Relaxed surfaces of Pt19Ni23 (Cmmm)

Miller indices refer to the conventional cell with roughly a = 3.8 Å, b = 11.3 Å, c = 25.5 Å. A slab's termination, or an adsorbate's site, needn't be the most stable one. Unless it was free, the lattice is the bulk crystal's, which may come from another functional.

A (001) slab (23 Ni and 19 Pt atoms, net moment 23.6 μB), relaxed in RPBE with the first 30 atoms held:
42
Lattice="3.8214 0 0 1.9107 5.7307 0 0 0 38.0293" pbc="T T F"
Ni 1.911 0 11.088
Ni 3.821 1.89 11.084
Ni 1.911 3.841 11.084
Ni 0 0 12.876
Pt 1.911 1.857 12.885
Pt 3.821 3.874 12.885
Ni 1.911 0 14.69
Ni 3.821 1.859 14.684
Ni 1.911 3.871 14.684
Ni 0 0 16.487
Pt 1.911 1.86 16.485
Pt 3.821 3.871 16.485
Ni 1.911 0 18.283
Ni 3.821 1.86 18.283
Ni 1.911 3.871 18.283
Ni 0 0 20.082
Pt 1.911 1.86 20.082
Pt 3.821 3.871 20.082
Ni 1.911 0 21.881
Ni 3.821 1.86 21.881
Ni 1.911 3.871 21.881
Ni 0 0 23.677
Pt 1.911 1.86 23.678
Pt 3.821 3.871 23.678
Ni 1.911 0 25.473
Ni 3.821 1.859 25.479
Ni 1.911 3.871 25.479
Ni 0 0 27.288
Pt 1.911 1.857 27.279
Pt 3.821 3.874 27.279
Pt 3.821 1.911 7.147
Pt 1.911 3.82 7.147
Pt 1.911 0 7.157
Pt 0 0 9.246
Pt 1.911 1.913 9.25
Pt 3.821 3.818 9.25
Ni 1.911 0 29.083
Ni 3.821 1.894 29.086
Ni 1.911 3.837 29.086
Pt 0 0 30.888
Pt 1.911 1.91 30.888
Pt 3.821 3.82 30.888

A (001) slab with H2O added as an adsorbate (2 H, 46 Ni, 1 O and 38 Pt atoms, net moment 46.7 μB), relaxed in RPBE with the first 72 atoms held:
87
Lattice="1.9107 5.7307 0 -7.6428 0 0 0 0 38.0293" pbc="T T F"
Pt -5.732 0 5.907
Pt -1.911 0 5.907
Pt -3.821 1.911 5.897
Pt 0 1.911 5.897
Pt -5.732 3.82 5.897
Pt -1.911 3.82 5.897
Pt -3.821 0 7.996
Pt 0 0 7.996
Pt -5.732 1.913 8
Pt -1.911 1.913 8
Pt -3.821 3.818 8
Pt 0 3.818 8
Ni -5.732 0 9.838
Ni -1.911 0 9.838
Ni -3.821 1.89 9.834
Ni 0 1.89 9.834
Ni -5.732 3.841 9.834
Ni -1.911 3.841 9.834
Ni -3.821 0 11.626
Ni 0 0 11.626
Pt -5.732 1.857 11.635
Pt -1.911 1.857 11.635
Pt -3.821 3.874 11.635
Pt 0 3.874 11.635
Ni -5.732 0 13.44
Ni -1.911 0 13.44
Ni -3.821 1.859 13.434
Ni 0 1.859 13.434
Ni -5.732 3.871 13.434
Ni -1.911 3.871 13.434
Ni -3.821 0 15.237
Ni 0 0 15.237
Pt -5.732 1.86 15.235
Pt -1.911 1.86 15.235
Pt -3.821 3.871 15.235
Pt 0 3.871 15.235
Ni -5.732 0 17.033
Ni -1.911 0 17.033
Ni -3.821 1.86 17.033
Ni 0 1.86 17.033
Ni -5.732 3.871 17.033
Ni -1.911 3.871 17.033
Ni -3.821 0 18.832
Ni 0 0 18.832
Pt -5.732 1.86 18.832
Pt -1.911 1.86 18.832
Pt -3.821 3.871 18.832
Pt 0 3.871 18.832
Ni -5.732 0 20.631
Ni -1.911 0 20.631
Ni -3.821 1.86 20.631
Ni 0 1.86 20.631
Ni -5.732 3.871 20.631
Ni -1.911 3.871 20.631
Ni -3.821 0 22.427
Ni 0 0 22.427
Pt -5.732 1.86 22.428
Pt -1.911 1.86 22.428
Pt -3.821 3.871 22.428
Pt 0 3.871 22.428
Ni -5.732 0 24.223
Ni -1.911 0 24.223
Ni -3.821 1.859 24.229
Ni 0 1.859 24.229
Ni -5.732 3.871 24.229
Ni -1.911 3.871 24.229
Ni -3.821 0 26.038
Ni 0 0 26.038
Pt -5.732 1.857 26.029
Pt -1.911 1.857 26.029
Pt -3.821 3.874 26.029
Pt 0 3.874 26.029
Ni -3.821 1.895 27.832
Ni -0.001 1.904 27.839
Ni -5.74 3.841 27.839
Ni -1.902 3.839 27.839
Ni -3.822 5.73 27.83
Ni 0.001 5.723 27.837
Pt -7.638 0.008 29.639
Pt -3.826 0.005 29.639
Pt -5.729 1.913 29.633
Pt -1.914 1.909 29.634
Pt -3.821 3.821 29.637
Pt 0 3.825 29.67
H 0.819 3.006 32.786
O 0.042 3.587 32.835
H -0.704 2.966 32.857

A (001) slab with H2O added as an adsorbate (2 H, 46 Ni, 1 O and 38 Pt atoms, net moment 46.7 μB), relaxed in RPBE with the first 72 atoms held:
87
Lattice="1.9107 5.7307 0 -7.6428 0 0 0 0 38.0293" pbc="T T F"
Pt -3.821 0 5.891
Pt 0 0 5.891
Pt -5.732 1.91 5.891
Pt -1.911 1.91 5.891
Pt -3.821 3.82 5.891
Pt 0 3.82 5.891
Ni -5.732 0 7.696
Ni -1.911 0 7.696
Ni -3.821 1.894 7.693
Ni 0 1.894 7.693
Ni -5.732 3.837 7.693
Ni -1.911 3.837 7.693
Ni -3.821 0 9.491
Ni 0 0 9.491
Pt -5.732 1.857 9.501
Pt -1.911 1.857 9.501
Pt -3.821 3.874 9.501
Pt 0 3.874 9.501
Ni -5.732 0 11.306
Ni -1.911 0 11.306
Ni -3.821 1.859 11.3
Ni 0 1.859 11.3
Ni -5.732 3.871 11.3
Ni -1.911 3.871 11.3
Ni -3.821 0 13.102
Ni 0 0 13.102
Pt -5.732 1.86 13.101
Pt -1.911 1.86 13.101
Pt -3.821 3.871 13.101
Pt 0 3.871 13.101
Ni -5.732 0 14.899
Ni -1.911 0 14.899
Ni -3.821 1.86 14.899
Ni 0 1.86 14.899
Ni -5.732 3.871 14.899
Ni -1.911 3.871 14.899
Ni -3.821 0 16.698
Ni 0 0 16.698
Pt -5.732 1.86 16.698
Pt -1.911 1.86 16.698
Pt -3.821 3.871 16.698
Pt 0 3.871 16.698
Ni -5.732 0 18.496
Ni -1.911 0 18.496
Ni -3.821 1.86 18.496
Ni 0 1.86 18.496
Ni -5.732 3.871 18.496
Ni -1.911 3.871 18.496
Ni -3.821 0 20.293
Ni 0 0 20.293
Pt -5.732 1.86 20.294
Pt -1.911 1.86 20.294
Pt -3.821 3.871 20.294
Pt 0 3.871 20.294
Ni -5.732 0 22.089
Ni -1.911 0 22.089
Ni -3.821 1.859 22.095
Ni 0 1.859 22.095
Ni -5.732 3.871 22.095
Ni -1.911 3.871 22.095
Ni -3.821 0 23.904
Ni 0 0 23.904
Pt -5.732 1.857 23.894
Pt -1.911 1.857 23.894
Pt -3.821 3.874 23.894
Pt 0 3.874 23.894
Ni -5.732 0 25.691
Ni -1.911 0 25.691
Ni -3.821 1.89 25.695
Ni 0 1.89 25.695
Ni -5.732 3.841 25.695
Ni -1.911 3.841 25.695
Pt -7.637 0.001 27.537
Pt -3.827 0 27.54
Pt -5.73 1.907 27.533
Pt -1.912 1.91 27.52
Pt -3.822 3.823 27.533
Pt 0.001 3.822 27.518
Pt -1.908 0.001 29.622
Pt -3.808 1.925 29.629
Pt -0.011 1.916 29.624
Pt -5.744 3.808 29.622
Pt -1.897 3.818 29.625
Pt -5.727 0.004 29.66
H -6.876 0.077 32.402
H -3.995 4.622 32.428
O -4.015 5.595 32.407

A (001) slab with NH3 added as an adsorbate (3 H, 1 N, 46 Ni and 38 Pt atoms, net moment 46.6 μB), relaxed in RPBE with the first 72 atoms held:
88
Lattice="1.9107 5.7307 0 -7.6428 0 0 0 0 38.0293" pbc="T T F"
Pt -3.821 0 5.891
Pt 0 0 5.891
Pt -5.732 1.91 5.891
Pt -1.911 1.91 5.891
Pt -3.821 3.82 5.891
Pt 0 3.82 5.891
Ni -5.732 0 7.696
Ni -1.911 0 7.696
Ni -3.821 1.894 7.693
Ni 0 1.894 7.693
Ni -5.732 3.837 7.693
Ni -1.911 3.837 7.693
Ni -3.821 0 9.491
Ni 0 0 9.491
Pt -5.732 1.857 9.501
Pt -1.911 1.857 9.501
Pt -3.821 3.874 9.501
Pt 0 3.874 9.501
Ni -5.732 0 11.306
Ni -1.911 0 11.306
Ni -3.821 1.859 11.3
Ni 0 1.859 11.3
Ni -5.732 3.871 11.3
Ni -1.911 3.871 11.3
Ni -3.821 0 13.102
Ni 0 0 13.102
Pt -5.732 1.86 13.101
Pt -1.911 1.86 13.101
Pt -3.821 3.871 13.101
Pt 0 3.871 13.101
Ni -5.732 0 14.899
Ni -1.911 0 14.899
Ni -3.821 1.86 14.899
Ni 0 1.86 14.899
Ni -5.732 3.871 14.899
Ni -1.911 3.871 14.899
Ni -3.821 0 16.698
Ni 0 0 16.698
Pt -5.732 1.86 16.698
Pt -1.911 1.86 16.698
Pt -3.821 3.871 16.698
Pt 0 3.871 16.698
Ni -5.732 0 18.496
Ni -1.911 0 18.496
Ni -3.821 1.86 18.496
Ni 0 1.86 18.496
Ni -5.732 3.871 18.496
Ni -1.911 3.871 18.496
Ni -3.821 0 20.293
Ni 0 0 20.293
Pt -5.732 1.86 20.294
Pt -1.911 1.86 20.294
Pt -3.821 3.871 20.294
Pt 0 3.871 20.294
Ni -5.732 0 22.089
Ni -1.911 0 22.089
Ni -3.821 1.859 22.095
Ni 0 1.859 22.095
Ni -5.732 3.871 22.095
Ni -1.911 3.871 22.095
Ni -3.821 0 23.904
Ni 0 0 23.904
Pt -5.732 1.857 23.894
Pt -1.911 1.857 23.894
Pt -3.821 3.874 23.894
Pt 0 3.874 23.894
Ni -5.732 0 25.691
Ni -1.911 0 25.691
Ni -3.821 1.89 25.695
Ni 0 1.89 25.695
Ni -5.732 3.841 25.695
Ni -1.911 3.841 25.695
Pt -3.807 0.001 27.548
Pt -0.014 0.001 27.546
Pt -5.737 1.905 27.51
Pt -1.906 1.898 27.545
Pt -3.817 3.828 27.509
Pt -0.005 3.833 27.54
Pt -5.734 0.003 29.631
Pt -3.852 1.924 29.612
Pt 0.029 1.943 29.624
Pt -5.709 3.819 29.608
Pt -1.939 3.796 29.62
Pt -1.914 0.011 29.76
N 0.019 5.688 31.911
H -0.974 0.264 32.236
H -0.156 4.732 32.223
H -2.615 0.58 32.276
